Relaxed surfaces of Nb6TePb (P4/nmm)

Miller indices refer to the conventional cell with roughly a = 3.4 Å, c = 29.4 Å. A slab's termination, or an adsorbate's site, needn't be the most stable one. Unless it was free, the lattice is the bulk crystal's, which may come from another functional.

A (001) slab (12 Nb, 2 Pb and 2 Te atoms), relaxed in r2SCAN+rVV10 with the first 11 atoms held:
16
Lattice="3.3753 0 0 0 3.3753 0 0 0 40.9867" pbc="T T F"
Nb 2.531 2.531 12.09
Nb 0.844 0.844 13.723
Nb 2.531 2.531 15.322
Nb 0.844 0.844 16.918
Nb 2.531 2.531 18.531
Nb 0.844 0.844 20.126
Nb 2.531 2.531 21.726
Nb 0.844 0.844 23.358
Nb 2.531 2.531 24.935
Nb 0.844 0.844 26.516
Te 2.531 2.531 28.058
Te 0.844 0.844 7.407
Nb 2.531 2.531 8.944
Nb 0.844 0.844 10.513
Pb 0.844 0.844 31.153
Pb 2.531 2.531 33.555
